Relaxed structures from a DFT study of interstitial F at the 30° Shockley partial in Ge (Fd-3m)

They can include metastable forms and reference structures, such as a clean host or a free molecule. Learned potentials proposed many of the starting structures, and made any amorphous part.

The defect in the dipole's cell (FGe576, charge -1), relaxed in r2SCAN:
577
Lattice="21.4749 -19.7064 0.976 20.3655 19.7064 -0.8394 0 0 16.0607" pbc="T T T"
Ge 12.514 9.425 -0.338
Ge 28.772 10.251 -0.279
Ge 17.225 6.145 -0.163
Ge 26.497 6.959 -0.188
Ge 26.473 9.409 -0.197
Ge 14.853 10.24 -0.216
Ge 14.877 12.711 -0.193
Ge 21.945 2.859 -0.052
Ge 17.28 3.687 -0.093
Ge 24.249 3.683 -0.079
Ge 24.19 6.137 -0.135
Ge 19.547 6.959 -0.133
Ge 19.525 9.418 -0.149
Ge 21.846 10.234 -0.145
Ge 21.852 12.693 -0.114
Ge 17.218 13.521 -0.124
Ge 24.168 13.513 -0.142
Ge 24.204 15.97 -0.075
Ge 17.275 15.983 -0.043
Ge 19.617 16.809 -0.022
Ge 19.747 -0.417 0.087
Ge 15.2 0.404 0.073
Ge 22.046 0.403 0.065
Ge 12.935 -0.43 0.154
Ge 12.97 -2.902 0.287
Ge 26.896 -2.862 0.264
Ge 29.322 -6.958 0.425
Ge 10.748 -6.304 0.461
Ge 31.649 -6.097 0.53
Ge 10.741 -3.897 0.46
Ge 31.663 -3.611 0.459
Ge 8.41 -7.024 0.585
Ge 6.141 -2.896 0.703
Ge 34.027 -2.88 0.872
Ge 6.203 -0.41 0.878
Ge 3.947 0.427 0.977
Ge 33.942 -0.426 1.065
Ge 41.293 -0.425 1.114
Ge 39.008 0.409 1.191
Ge 4.232 2.886 1.204
Ge 6.601 3.687 1.282
Ge 6.648 6.155 1.369
Ge 34.573 3.758 1.515
Ge 34.582 6.196 1.539
Ge 8.997 6.941 1.58
Ge 11.347 10.273 1.641
Ge 32.262 2.988 1.735
Ge 13.713 6.138 1.747
Ge 29.961 7.006 1.673
Ge 29.944 9.445 1.696
Ge 9.6 -0.654 1.794
Ge 11.435 2.81 1.754
Ge 13.755 3.671 1.832
Ge 27.669 6.15 1.807
Ge 16.041 6.961 1.828
Ge 16.028 9.425 1.806
Ge 25.315 10.226 1.82
Ge 25.313 12.676 1.845
Ge 18.46 2.862 1.939
Ge 25.422 2.863 1.929
Ge 20.773 3.68 1.943
Ge 27.717 3.696 1.863
Ge 20.714 6.137 1.884
Ge 23.028 6.954 1.873
Ge 23.003 9.409 1.859
Ge 18.358 10.239 1.855
Ge 18.373 12.701 1.886
Ge 20.7 13.519 1.903
Ge 30.075 -0.38 2.034
Ge 25.558 0.407 2.019
Ge 20.751 15.978 1.978
Ge 23.074 16.806 1.958
Ge 16.287 -0.42 2.135
Ge 23.257 -0.417 2.061
Ge 11.749 0.383 2.134
Ge 18.587 0.407 2.092
Ge 18.761 -16.821 2.197
Ge 21.083 -15.988 2.173
Ge 21.137 -13.529 2.248
Ge 21.07 -3.69 2.209
Ge 16.422 -2.877 2.226
Ge 23.383 -2.872 2.213
Ge 16.523 -12.691 2.308
Ge 23.463 -12.709 2.264
Ge 16.525 -10.241 2.333
Ge 23.481 -10.247 2.296
Ge 18.836 -9.421 2.293
Ge 25.809 -9.432 2.344
Ge 18.814 -6.966 2.28
Ge 25.799 -6.967 2.323
Ge 14.173 -6.167 2.347
Ge 21.126 -6.147 2.268
Ge 14.129 -3.712 2.292
Ge 28.091 -3.676 2.318
Ge 28.127 -6.143 2.403
Ge 9.582 -3.011 2.434
Ge 30.41 -2.81 2.39
Ge 32.204 0.649 2.444
Ge 30.493 -10.278 2.51
Ge 11.897 -9.463 2.457
Ge 11.882 -7.024 2.481
Ge 32.842 -6.947 2.569
Ge 7.255 -6.218 2.612
Ge 7.277 -3.779 2.656
Ge 35.191 -6.152 2.779
Ge 7.579 0.374 2.802
Ge 35.244 -3.684 2.866
Ge 37.609 -2.874 2.947
Ge 2.832 -0.426 2.979
Ge 0.549 0.414 3.04
Ge 35.553 0.372 3.098
Ge 37.843 -0.41 3.18
Ge 7.801 2.823 3.272
Ge 35.706 2.84 3.457
Ge 10.177 6.081 3.624
Ge 33.431 7.009 3.567
Ge 10.173 3.584 3.686
Ge 31.102 3.886 3.701
Ge 31.092 6.292 3.698
Ge 12.512 6.94 3.726
Ge 12.515 9.425 3.679
Ge 28.789 10.235 3.734
Ge 26.508 6.965 3.823
Ge 26.479 9.416 3.817
Ge 14.852 10.244 3.801
Ge 14.871 12.717 3.825
Ge 14.95 2.854 3.884
Ge 28.873 2.886 3.872
Ge 17.273 3.679 3.924
Ge 24.256 3.682 3.934
Ge 17.218 6.14 3.854
Ge 24.201 6.138 3.878
Ge 19.542 6.956 3.882
Ge 19.525 9.416 3.865
Ge 21.846 10.235 3.87
Ge 21.859 12.694 3.898
Ge 17.211 13.525 3.896
Ge 24.178 13.514 3.87
Ge 24.225 15.973 3.934
Ge 28.891 0.414 4.012
Ge 21.952 2.861 3.961
Ge 17.265 15.988 3.976
Ge 19.605 16.811 4.001
Ge 19.796 -0.414 4.089
Ge 26.63 -0.415 4.091
Ge 15.074 0.401 4.122
Ge 22.094 0.406 4.066
Ge 22.218 -16.818 4.172
Ge 17.625 -15.982 4.227
Ge 24.558 -15.988 4.196
Ge 17.595 -3.696 4.233
Ge 24.562 -3.696 4.246
Ge 19.898 -2.87 4.205
Ge 12.767 -0.456 4.232
Ge 17.671 -13.527 4.294
Ge 24.619 -13.526 4.275
Ge 19.984 -12.703 4.265
Ge 26.959 -12.714 4.341
Ge 19.994 -10.245 4.297
Ge 22.313 -9.427 4.3
Ge 15.346 -6.974 4.342
Ge 22.293 -6.968 4.286
Ge 17.651 -6.15 4.288
Ge 24.614 -6.154 4.314
Ge 12.972 -2.904 4.309
Ge 26.876 -2.864 4.285
Ge 13.068 -10.267 4.433
Ge 26.987 -10.244 4.366
Ge 15.367 -9.424 4.35
Ge 29.336 -6.944 4.438
Ge 29.326 -9.429 4.488
Ge 10.7 -6.175 4.485
Ge 31.674 -6.085 4.535
Ge 10.683 -3.711 4.492
Ge 31.69 -3.589 4.467
Ge 8.407 -7.023 4.601
Ge 6.185 -2.926 4.709
Ge 6.402 -0.459 4.825
Ge 34.078 -2.83 4.866
Ge 4.101 0.407 4.941
Ge 32.318 0.639 4.969
Ge 34.49 -0.395 5.189
Ge 41.225 -0.423 5.171
Ge 38.938 0.413 5.236
Ge 4.255 2.877 5.206
Ge 6.616 3.679 5.277
Ge 6.658 6.15 5.372
Ge 34.595 3.775 5.469
Ge 34.592 6.209 5.55
Ge 32.296 2.997 5.611
Ge 9.003 6.941 5.59
Ge 29.952 7.02 5.743
Ge 29.942 9.455 5.741
Ge 11.347 10.276 5.655
Ge 11.404 2.792 5.784
Ge 13.702 6.125 5.767
Ge 27.661 6.157 5.831
Ge 16.034 6.952 5.844
Ge 16.027 9.418 5.819
Ge 25.313 10.223 5.836
Ge 30.26 -0.362 5.939
Ge 13.738 3.653 5.853
Ge 27.706 3.703 5.873
Ge 20.717 6.137 5.896
Ge 23.03 6.954 5.884
Ge 23.002 9.408 5.873
Ge 18.359 10.234 5.869
Ge 18.378 12.696 5.896
Ge 25.308 12.672 5.867
Ge 20.706 13.517 5.914
Ge 18.464 2.863 5.951
Ge 25.414 2.867 5.954
Ge 20.775 3.681 5.956
Ge 20.761 15.977 5.984
Ge 23.088 16.808 5.964
Ge 16.325 -0.422 6.099
Ge 23.219 -0.419 6.114
Ge 18.615 0.408 6.073
Ge 25.506 0.411 6.091
Ge 18.752 -16.819 6.215
Ge 21.077 -15.986 6.196
Ge 21.066 -3.691 6.228
Ge 16.427 -2.878 6.232
Ge 23.376 -2.873 6.232
Ge 21.133 -13.527 6.266
Ge 16.531 -12.684 6.315
Ge 23.459 -12.703 6.283
Ge 16.527 -10.236 6.348
Ge 23.482 -10.241 6.312
Ge 18.837 -9.419 6.31
Ge 18.811 -6.965 6.3
Ge 25.807 -6.959 6.337
Ge 21.123 -6.148 6.287
Ge 14.135 -3.715 6.313
Ge 28.105 -3.659 6.329
Ge 11.575 0.356 6.257
Ge 11.897 -9.465 6.444
Ge 25.813 -9.425 6.361
Ge 11.886 -7.028 6.444
Ge 14.179 -6.169 6.355
Ge 28.139 -6.131 6.414
Ge 30.439 -2.8 6.396
Ge 30.495 -10.278 6.524
Ge 32.838 -6.942 6.589
Ge 7.248 -6.224 6.634
Ge 9.549 -3 6.583
Ge 7.254 -3.788 6.705
Ge 35.183 -6.149 6.802
Ge 35.22 -3.677 6.892
Ge 2.903 -0.424 6.935
Ge 7.394 0.412 6.927
Ge 37.584 -2.879 6.97
Ge 0.618 0.416 7.004
Ge 37.742 -0.409 7.234
Ge 9.53 -0.648 7.259
Ge 35.436 0.444 7.322
Ge 7.765 2.846 7.305
Ge 35.655 2.911 7.468
Ge 10.168 6.086 7.643
Ge 33.433 7.012 7.58
Ge 10.154 3.591 7.708
Ge 31.158 3.707 7.695
Ge 31.137 6.167 7.701
Ge 12.506 6.941 7.742
Ge 12.515 9.425 7.692
Ge 26.495 6.961 7.843
Ge 26.472 9.411 7.834
Ge 14.854 10.239 7.813
Ge 28.771 10.254 7.753
Ge 14.879 12.71 7.834
Ge 14.966 2.853 7.896
Ge 28.871 2.893 7.877
Ge 17.281 3.686 7.937
Ge 17.226 6.144 7.867
Ge 24.189 6.139 7.896
Ge 19.548 6.959 7.897
Ge 19.526 9.418 7.881
Ge 21.847 10.234 7.886
Ge 21.852 12.693 7.915
Ge 17.22 13.52 7.904
Ge 24.168 13.513 7.889
Ge 29.07 0.443 7.96
Ge 21.943 2.86 7.979
Ge 24.246 3.685 7.953
Ge 17.278 15.982 7.981
Ge 24.205 15.97 7.956
Ge 19.62 16.809 8.007
Ge 19.743 -0.417 8.119
Ge 26.762 -0.409 8.065
Ge 15.2 0.404 8.104
Ge 22.04 0.404 8.097
Ge 22.236 -16.817 8.179
Ge 17.613 -15.986 8.245
Ge 24.574 -15.989 8.2
Ge 19.888 -2.872 8.223
Ge 12.936 -0.43 8.184
Ge 17.66 -13.527 8.311
Ge 24.627 -13.528 8.282
Ge 19.979 -12.705 8.283
Ge 19.994 -10.246 8.312
Ge 22.314 -9.425 8.317
Ge 22.299 -6.965 8.3
Ge 17.639 -6.15 8.306
Ge 24.622 -6.148 8.328
Ge 17.586 -3.694 8.251
Ge 24.569 -3.687 8.259
Ge 12.97 -2.901 8.318
Ge 26.891 -2.862 8.298
Ge 26.967 -12.722 8.351
Ge 13.05 -10.248 8.449
Ge 26.989 -10.249 8.379
Ge 15.361 -9.429 8.367
Ge 15.334 -6.979 8.361
Ge 29.326 -9.43 8.502
Ge 29.33 -6.945 8.455
Ge 10.748 -6.303 8.492
Ge 10.741 -3.897 8.49
Ge 31.669 -3.589 8.494
Ge 8.41 -7.022 8.617
Ge 31.665 -6.086 8.557
Ge 6.142 -2.896 8.734
Ge 34.042 -2.826 8.902
Ge 6.205 -0.41 8.909
Ge 3.95 0.428 9.008
Ge 41.299 -0.424 9.137
Ge 39.016 0.415 9.197
Ge 4.233 2.887 9.234
Ge 34.26 -0.374 9.347
Ge 6.603 3.688 9.313
Ge 6.649 6.155 9.399
Ge 34.565 3.767 9.523
Ge 34.584 6.204 9.569
Ge 8.998 6.942 9.61
Ge 32.258 3.001 9.748
Ge 29.958 7.011 9.708
Ge 29.943 9.449 9.729
Ge 11.348 10.272 9.67
Ge 9.601 -0.654 9.825
Ge 11.435 2.81 9.784
Ge 13.713 6.137 9.777
Ge 27.667 6.153 9.838
Ge 16.029 9.423 9.834
Ge 13.755 3.671 9.862
Ge 27.715 3.699 9.895
Ge 20.714 6.137 9.915
Ge 16.042 6.959 9.857
Ge 23.027 6.955 9.905
Ge 23.003 9.409 9.89
Ge 18.359 10.239 9.885
Ge 25.315 10.227 9.851
Ge 18.373 12.701 9.916
Ge 25.313 12.677 9.876
Ge 20.701 13.518 9.933
Ge 18.459 2.862 9.97
Ge 25.421 2.866 9.96
Ge 20.772 3.681 9.975
Ge 20.751 15.978 10.008
Ge 23.075 16.806 9.988
Ge 23.251 -0.417 10.092
Ge 30.092 -0.383 10.056
Ge 18.585 0.408 10.124
Ge 25.55 0.409 10.053
Ge 18.765 -16.817 10.222
Ge 21.087 -15.987 10.202
Ge 21.069 -3.69 10.24
Ge 23.381 -2.872 10.244
Ge 16.286 -0.42 10.166
Ge 11.75 0.383 10.164
Ge 21.138 -13.528 10.278
Ge 16.525 -12.689 10.336
Ge 23.464 -12.709 10.294
Ge 23.481 -10.246 10.326
Ge 18.836 -9.42 10.323
Ge 18.813 -6.966 10.31
Ge 21.126 -6.147 10.299
Ge 14.129 -3.712 10.323
Ge 16.422 -2.876 10.257
Ge 16.525 -10.239 10.363
Ge 25.811 -9.431 10.374
Ge 25.801 -6.967 10.354
Ge 14.173 -6.166 10.378
Ge 28.129 -6.143 10.435
Ge 28.088 -3.676 10.35
Ge 30.409 -2.813 10.428
Ge 32.248 0.647 10.387
Ge 30.494 -10.278 10.54
Ge 11.896 -9.462 10.489
Ge 11.882 -7.023 10.512
Ge 9.582 -3.011 10.465
Ge 32.843 -6.947 10.601
Ge 7.255 -6.218 10.644
Ge 7.277 -3.779 10.687
Ge 35.193 -6.159 10.807
Ge 7.58 0.374 10.833
Ge 35.234 -3.692 10.896
Ge 37.606 -2.893 10.974
Ge 2.833 -0.427 11.008
Ge 0.549 0.415 11.068
Ge 37.897 -0.434 11.196
Ge 35.64 0.397 11.267
Ge 7.802 2.823 11.302
Ge 35.698 2.88 11.475
Ge 33.43 7.006 11.599
Ge 10.173 3.584 11.717
Ge 31.104 3.877 11.73
Ge 10.177 6.081 11.654
Ge 31.093 6.285 11.726
Ge 12.515 9.424 11.709
Ge 12.511 6.939 11.756
Ge 26.479 9.417 11.848
Ge 14.853 10.24 11.829
Ge 28.789 10.235 11.768
Ge 14.95 2.854 11.915
Ge 28.873 2.882 11.898
Ge 17.218 6.14 11.884
Ge 24.201 6.138 11.909
Ge 19.541 6.957 11.913
Ge 26.507 6.966 11.855
Ge 19.524 9.416 11.896
Ge 21.845 10.235 11.901
Ge 14.871 12.711 11.855
Ge 21.858 12.695 11.929
Ge 17.211 13.521 11.927
Ge 24.178 13.514 11.901
Ge 28.912 0.412 12.047
Ge 21.953 2.862 11.992
Ge 17.273 3.68 11.955
Ge 24.256 3.682 11.966
Ge 17.262 15.983 12.012
Ge 24.225 15.973 11.965
Ge 19.602 16.808 12.031
Ge 19.795 -0.414 12.12
Ge 26.644 -0.412 12.11
Ge 22.093 0.406 12.098
Ge 22.219 -16.818 12.202
Ge 24.559 -15.988 12.226
Ge 19.897 -2.87 12.236
Ge 15.074 0.401 12.153
Ge 17.634 -15.983 12.255
Ge 17.67 -13.526 12.324
Ge 24.619 -13.526 12.305
Ge 19.985 -12.704 12.295
Ge 19.993 -10.245 12.327
Ge 22.313 -9.427 12.33
Ge 22.293 -6.969 12.316
Ge 17.651 -6.151 12.319
Ge 24.615 -6.154 12.344
Ge 17.595 -3.696 12.264
Ge 24.562 -3.695 12.276
Ge 12.972 -2.904 12.34
Ge 26.876 -2.862 12.317
Ge 12.767 -0.456 12.264
Ge 26.959 -12.714 12.372
Ge 26.987 -10.244 12.396
Ge 15.367 -9.424 12.381
Ge 15.346 -6.974 12.373
Ge 13.068 -10.269 12.464
Ge 29.326 -9.43 12.518
Ge 29.337 -6.945 12.47
Ge 10.7 -6.174 12.516
Ge 10.684 -3.711 12.523
Ge 31.689 -3.594 12.504
Ge 8.407 -7.024 12.634
Ge 31.675 -6.089 12.568
Ge 6.185 -2.925 12.74
Ge 34.078 -2.841 12.9
Ge 6.401 -0.458 12.855
Ge 32.33 0.621 12.945
Ge 4.099 0.407 12.972
Ge 41.227 -0.425 13.199
Ge 4.254 2.876 13.237
Ge 34.478 -0.41 13.255
Ge 38.94 0.41 13.276
Ge 6.615 3.678 13.307
Ge 6.657 6.149 13.403
Ge 34.59 3.766 13.513
Ge 32.296 2.971 13.633
Ge 34.592 6.204 13.58
Ge 9.002 6.939 13.62
Ge 11.345 10.273 13.686
Ge 11.404 2.793 13.814
Ge 13.701 6.125 13.797
Ge 29.957 7.011 13.774
Ge 16.026 9.418 13.85
Ge 29.944 9.448 13.771
Ge 13.738 3.653 13.883
Ge 27.711 3.7 13.902
Ge 20.716 6.138 13.927
Ge 27.663 6.154 13.86
Ge 16.034 6.952 13.875
Ge 23.03 6.953 13.915
Ge 23.002 9.408 13.903
Ge 18.358 10.234 13.9
Ge 25.313 10.223 13.867
Ge 18.377 12.696 13.929
Ge 25.307 12.672 13.897
Ge 20.705 13.517 13.945
Ge 30.297 -0.368 13.964
Ge 18.465 2.863 13.982
Ge 25.418 2.865 13.983
Ge 20.776 3.681 13.987
Ge 20.759 15.977 14.016
Ge 23.085 16.808 13.994
Ge 16.325 -0.422 14.13
Ge 23.228 -0.418 14.141
Ge 18.615 0.408 14.105
Ge 25.519 0.409 14.116
Ge 18.75 -16.82 14.25
Ge 21.076 -15.987 14.226
Ge 21.132 -13.528 14.297
Ge 16.53 -12.688 14.347
Ge 23.458 -12.704 14.313
Ge 23.481 -10.242 14.342
Ge 18.837 -9.42 14.34
Ge 18.812 -6.966 14.33
Ge 21.124 -6.148 14.317
Ge 14.136 -3.716 14.344
Ge 21.067 -3.691 14.258
Ge 16.427 -2.878 14.263
Ge 23.378 -2.873 14.263
Ge 11.574 0.357 14.287
Ge 16.526 -10.238 14.378
Ge 25.811 -9.426 14.391
Ge 25.807 -6.96 14.367
Ge 14.178 -6.17 14.386
Ge 28.138 -6.132 14.445
Ge 28.112 -3.66 14.356
Ge 30.445 -2.801 14.434
Ge 11.897 -9.467 14.475
Ge 11.886 -7.03 14.474
Ge 30.494 -10.281 14.555
Ge 32.833 -6.947 14.625
Ge 9.549 -3 14.614
Ge 7.247 -6.224 14.665
Ge 7.254 -3.787 14.735
Ge 35.182 -6.161 14.83
Ge 35.216 -3.695 14.925
Ge 37.579 -2.885 15.005
Ge 2.898 -0.424 14.965
Ge 0.611 0.415 15.039
Ge 7.392 0.413 14.958
Ge 9.529 -0.648 15.289
Ge 37.751 -0.416 15.277
Ge 7.764 2.846 15.336
Ge 35.457 0.439 15.366
Ge 35.656 2.906 15.512
Ge 33.434 7.006 15.612
Ge 10.154 3.591 15.738
Ge 31.166 3.683 15.73
Ge 10.167 6.086 15.674
Ge 31.143 6.148 15.731
F 32.528 -0.476 15.763
Ge 12.506 6.941 15.773
Ge 14.966 2.853 15.927
Ge 28.873 2.886 15.907
Ge 29.09 0.44 15.98
Ge 26.779 -0.408 16.091
Ge 22.232 -16.819 16.211
Ge 24.57 -15.992 16.23
Ge 17.611 -15.986 16.28
Ge 17.661 -13.527 16.343
Ge 24.624 -13.531 16.313
Ge 19.979 -12.705 16.314
Ge 19.995 -10.246 16.343
Ge 22.314 -9.425 16.347
Ge 22.3 -6.965 16.331
Ge 17.64 -6.151 16.336
Ge 17.587 -3.694 16.281
Ge 24.573 -3.687 16.288
Ge 19.89 -2.872 16.253
Ge 26.964 -12.726 16.381
Ge 26.984 -10.255 16.409
Ge 15.361 -9.432 16.397
Ge 15.334 -6.98 16.391
Ge 24.623 -6.147 16.358
Ge 13.051 -10.252 16.479
Ge 29.319 -9.439 16.532
